Relaxed surfaces of Zr3MgO (Pm-3m)

Miller indices refer to the conventional cell with roughly a = 4.5 Å. A slab's termination, or an adsorbate's site, needn't be the most stable one. Unless it was free, the lattice is the bulk crystal's, which may come from another functional.

A (100) slab (3 Mg, 3 O and 9 Zr atoms), relaxed in r2SCAN with the first 5 atoms held:
15
Lattice="4.5055 0 0 0 4.5055 0 0 0 26.2636" pbc="T T F"
Zr 2.253 0 12.005
Zr 0 2.253 12.005
O 2.253 2.253 12.005
Mg 0 0 14.258
Zr 2.253 2.253 14.258
O 2.253 2.253 7.326
Zr 2.253 0 7.659
Zr 0 2.253 7.659
Mg 0 0 9.744
Zr 2.253 2.253 9.73
O 2.253 2.253 16.436
Zr 2.253 0 16.656
Zr 0 2.253 16.656
Zr 2.253 2.253 18.711
Mg 0 0 18.765

A (111) slab (12 Mg, 12 O and 36 Zr atoms), relaxed in r2SCAN:
60
Lattice="6.3717 0 0 0 11.0361 0 0 0 30.6073" pbc="T T F"
O 0 11.018 7.986
Mg 0 3.708 8.731
Zr 1.644 0.954 8.8
Zr 4.728 0.954 8.8
Zr 3.186 3.71 8.835
Zr 1.593 6.45 8.792
Zr 4.779 6.45 8.792
Zr 0 9.111 8.82
Mg 3.186 9.17 8.796
O 3.186 1.829 10.092
O 0 7.338 10.118
Zr 1.601 2.767 11.374
Zr 4.771 2.767 11.374
Zr 0 5.514 11.383
Mg 3.186 5.521 11.362
Zr 1.594 8.264 11.407
Zr 4.778 8.264 11.407
Mg 0 11.032 11.407
Zr 3.186 11.025 11.392
O 0 3.668 12.683
O 3.186 9.198 12.704
Zr 0 1.843 14.002
Mg 3.186 1.838 13.997
Zr 1.587 4.589 13.994
Zr 4.785 4.589 13.994
Mg 0 7.353 14.003
Zr 3.186 7.36 14.002
Zr 1.593 10.12 14.006
Zr 4.778 10.12 14.006
O 0 0.006 15.314
O 3.186 5.512 15.293
Zr 1.599 0.929 16.613
Zr 4.773 0.929 16.613
Mg 0 3.68 16.611
Zr 3.186 3.675 16.605
Zr 1.593 6.434 16.602
Zr 4.779 6.434 16.602
Zr 0 9.195 16.605
Mg 3.186 9.201 16.604
O 3.186 1.85 17.924
O 0 7.357 17.904
Zr 3.186 0.004 19.224
Zr 1.585 2.751 19.233
Zr 4.786 2.751 19.233
Zr 0 5.529 19.215
Mg 3.186 5.522 19.2
Zr 1.592 8.29 19.201
Zr 4.779 8.29 19.201
Mg 0 11.033 19.245
O 0 3.689 20.516
O 3.186 9.217 20.489
Zr 0 1.808 21.772
Zr 1.542 4.564 21.808
Zr 4.83 4.564 21.808
Mg 0 7.384 21.812
Zr 3.186 7.443 21.787
Zr 1.593 10.104 21.816
Zr 4.779 10.104 21.816
Mg 3.186 1.81 21.876
O 3.186 5.536 22.621

A (211) slab (6 Mg, 6 O and 18 Zr atoms), relaxed in r2SCAN with the first 10 atoms held:
30
Lattice="6.3717 0 0 0 7.8037 0 0 0 25.1164" pbc="T T F"
Zr 1.593 2.601 11.179
Zr 4.779 2.601 11.179
O 0 1.301 12.098
Mg 0 5.202 12.098
Zr 3.186 5.202 12.098
Zr 1.593 0 13.018
Zr 4.779 0 13.018
Zr 0 2.601 13.938
Mg 3.186 2.601 13.938
O 3.186 6.503 13.938
Zr 1.635 0.216 7.887
Zr 4.736 0.216 7.887
Zr 3.186 2.862 8.237
O 0 6.468 8.336
Mg 0 2.671 8.413
Zr 1.587 5.29 9.335
Zr 4.785 5.29 9.335
O 3.186 3.867 10.194
Zr 0 7.735 10.328
Mg 3.186 0.014 10.363
Zr 1.577 5.256 14.908
Zr 4.795 5.256 14.908
O 0 3.872 15.737
Mg 0 0.017 15.755
Zr 3.186 0 15.774
Zr 1.541 2.661 16.772
Zr 4.83 2.661 16.772
O 3.186 1.491 17.224
Zr 0 5.202 17.468
Mg 3.186 5.183 17.554

A (221) slab (14 Mg, 14 O and 42 Zr atoms), relaxed in r2SCAN:
70
Lattice="6.3717 0 0 0 19.115 0 0 0 25.5127" pbc="T T F"
Mg 0 0.093 7.535
Zr 3.186 0.273 7.659
O 3.186 2.291 8.243
Zr 1.587 16.58 8.239
Zr 4.785 16.58 8.239
Zr 1.696 7.051 8.498
Zr 4.675 7.051 8.498
O 0 11.822 8.702
Zr 3.186 4.303 8.833
Mg 0 4.415 8.938
Zr 0 13.894 8.943
Mg 3.186 13.868 8.873
Zr 1.624 10.97 9.672
Zr 4.747 10.97 9.672
O 0 15.974 9.704
Zr 1.617 1.723 9.759
Zr 4.755 1.723 9.759
O 3.186 6.272 9.909
Mg 3.186 18.13 10.438
Zr 0 18.115 10.461
Mg 0 8.409 10.649
Zr 3.186 8.401 10.729
O 0 1.095 11.232
O 3.186 10.568 11.192
Zr 1.616 15.479 11.169
Zr 4.756 15.479 11.169
Zr 1.572 5.75 11.331
Zr 4.8 5.75 11.331
Zr 3.186 12.749 11.784
Mg 0 12.768 11.894
Zr 0 3.159 12.076
Mg 3.186 3.174 12.051
O 3.186 14.856 12.659
Zr 1.593 0.531 12.756
Zr 4.779 0.531 12.756
Zr 1.593 10.088 12.756
Zr 4.779 10.088 12.756
O 0 5.321 12.853
Zr 3.186 17.018 13.436
Mg 0 17.003 13.462
Mg 3.186 7.409 13.619
Zr 0 7.428 13.728
Zr 1.614 14.427 14.182
Zr 4.758 14.427 14.182
Zr 1.57 4.698 14.344
Zr 4.802 4.698 14.344
O 0 9.609 14.321
O 3.186 19.082 14.28
Zr 0 11.776 14.784
Mg 3.186 11.768 14.863
Mg 0 2.047 15.075
Zr 3.186 2.062 15.052
O 0 13.905 15.604
O 3.186 4.203 15.809
Zr 1.561 9.207 15.841
Zr 4.81 9.207 15.841
Zr 1.569 18.454 15.753
Zr 4.803 18.454 15.753
Mg 0 6.309 16.639
Zr 3.186 6.283 16.57
Mg 3.186 15.762 16.574
Zr 0 15.874 16.68
O 3.186 8.355 16.811
Zr 1.489 13.126 17.015
Zr 4.882 13.126 17.015
Zr 1.599 3.597 17.274
Zr 4.772 3.597 17.274
O 0 17.886 17.269
Zr 0 0.789 17.854
Mg 3.186 0.969 17.978
